Relaxed point defects in SrCaZn (Pnma)

Each is one defect in a periodic cell, named by the atoms that it adds and removes. Nearby atoms may have rearranged, and its site needn't be the most stable one. Unless it was free, the lattice is the bulk crystal's, which may come from another functional.

One Sr vacancy (Ca16Sr15Zn16), relaxed in r2SCAN:
47
Lattice="6.4704 -8.5828 0 12.9409 0 0 25.8817 0 15.8447" pbc="T T T"
Zn 5.775 -5.365 0.239
Zn 12.206 -5.387 0.202
Zn 5.735 -1.05 0.202
Zn 12.245 -1.072 0.239
Ca 8.873 -5.385 1.317
Ca 15.294 -5.378 1.337
Ca 8.823 -1.059 1.337
Ca 15.344 -1.052 1.317
Sr 18.539 -7.51 2.708
Sr 12.057 -3.257 2.682
Sr 18.528 -3.18 2.682
Sr 15.106 -7.51 5.163
Sr 21.968 -7.51 5.159
Sr 15.288 -3.212 5.27
Sr 21.759 -3.225 5.27
Ca 18.533 -5.398 6.567
Ca 12.062 -1.039 6.567
Ca 25.027 -5.282 6.703
Ca 18.557 -1.156 6.703
Zn 21.966 -5.379 7.687
Zn 28.359 -5.378 7.684
Zn 15.496 -1.058 7.687
Zn 21.889 -1.06 7.684
Zn 23.383 -7.51 8.119
Zn 29.753 -7.51 8.071
Zn 16.854 -3.256 8.148
Zn 23.324 -3.181 8.148
Ca 33.252 -7.51 9.236
Ca 26.738 -7.51 9.273
Ca 20.301 -3.256 9.284
Ca 26.772 -3.181 9.284
Sr 23.542 -5.355 10.6
Sr 29.998 -5.392 10.577
Sr 30.012 -1.082 10.6
Sr 23.528 -1.045 10.577
Sr 26.775 -5.37 13.216
Sr 33.236 -5.368 13.197
Sr 26.766 -1.069 13.197
Sr 33.246 -1.067 13.216
Ca 30.008 -7.51 14.545
Ca 36.44 -7.51 14.464
Ca 29.99 -3.228 14.534
Ca 36.461 -3.209 14.534
Zn 33.077 -7.51 15.656
Zn 39.436 -7.51 15.68
Zn 33.059 -3.22 15.679
Zn 39.53 -3.217 15.679

One Ca vacancy (Ca15Sr16Zn16), relaxed in r2SCAN:
47
Lattice="6.4704 -8.5828 0 12.9409 0 0 25.8817 0 15.8447" pbc="T T T"
Zn 12.045 -5.382 0.127
Zn 5.831 -5.345 0.145
Zn 5.575 -1.06 0.127
Zn 12.302 -1.098 0.145
Ca 8.915 -5.449 1.141
Ca 15.385 -0.994 1.141
Ca 15.282 -5.401 1.208
Ca 8.811 -1.041 1.208
Sr 12.101 -7.513 2.56
Sr 18.489 -7.513 2.62
Sr 12.077 -3.218 2.589
Sr 18.547 -3.225 2.589
Sr 15.308 -7.513 5.216
Sr 21.782 -7.513 5.164
Sr 15.315 -3.24 5.191
Sr 21.785 -3.202 5.191
Ca 18.574 -5.364 6.562
Ca 25.031 -5.36 6.551
Ca 12.103 -1.079 6.562
Ca 18.561 -1.082 6.551
Zn 21.943 -5.36 7.644
Zn 15.472 -1.083 7.644
Zn 28.456 -5.368 7.682
Zn 21.985 -1.075 7.682
Zn 23.343 -7.513 8.053
Zn 29.864 -7.513 8.121
Zn 16.899 -3.23 8.093
Zn 23.37 -3.213 8.093
Ca 26.815 -7.513 9.217
Ca 33.235 -7.513 9.212
Ca 20.326 -3.22 9.242
Ca 26.797 -3.223 9.242
Sr 23.589 -5.383 10.478
Sr 30.06 -1.059 10.478
Sr 30.033 -5.354 10.609
Sr 23.563 -1.089 10.609
Sr 26.622 -5.48 13.202
Sr 33.5 -5.407 13.204
Sr 27.029 -1.036 13.204
Sr 33.092 -0.963 13.202
Ca 30.179 -7.513 14.333
Ca 30.017 -3.369 14.41
Ca 36.488 -3.073 14.41
Zn 36.84 -7.513 15.076
Zn 32.943 -7.513 15.644
Zn 39.51 -3.279 15.552
Zn 33.04 -3.163 15.552

One Zn vacancy (Ca16Sr16Zn15), relaxed in r2SCAN:
47
Lattice="6.4704 -8.5828 0 12.9409 0 0 25.8817 0 15.8447" pbc="T T T"
Zn 12.319 -5.355 0.181
Zn 5.717 -5.285 0.224
Zn 12.187 -1.152 0.224
Zn 5.849 -1.082 0.181
Ca 8.836 -5.396 1.273
Ca 15.351 -5.347 1.321
Ca 8.881 -1.09 1.321
Ca 15.307 -1.041 1.273
Sr 12.078 -7.51 2.617
Sr 18.566 -7.51 2.59
Sr 12.085 -3.247 2.679
Sr 18.555 -3.191 2.679
Sr 15.321 -7.51 5.219
Sr 21.795 -7.51 5.225
Sr 15.316 -3.208 5.25
Sr 21.786 -3.229 5.25
Ca 18.571 -5.369 6.579
Ca 25.05 -5.366 6.589
Ca 12.101 -1.069 6.579
Ca 18.579 -1.071 6.589
Zn 21.981 -5.369 7.7
Zn 28.447 -5.365 7.7
Zn 15.511 -1.068 7.7
Zn 21.976 -1.072 7.7
Zn 23.388 -7.51 8.125
Zn 29.847 -7.51 8.114
Zn 16.919 -3.219 8.123
Zn 23.39 -3.219 8.123
Ca 20.326 -3.221 9.246
Ca 26.797 -3.216 9.246
Ca 26.789 -7.51 9.25
Ca 33.272 -7.51 9.251
Sr 23.558 -5.359 10.594
Sr 30.072 -5.373 10.574
Sr 23.601 -1.064 10.574
Sr 30.029 -1.078 10.594
Sr 26.858 -5.332 13.143
Sr 33.329 -1.105 13.143
Sr 33.246 -5.403 13.215
Sr 26.776 -1.034 13.215
Ca 36.679 -7.51 14.414
Ca 29.986 -7.51 14.547
Ca 36.487 -3.269 14.461
Ca 30.017 -3.168 14.461
Zn 39.635 -7.51 15.613
Zn 33.11 -3.233 15.606
Zn 39.58 -3.205 15.606
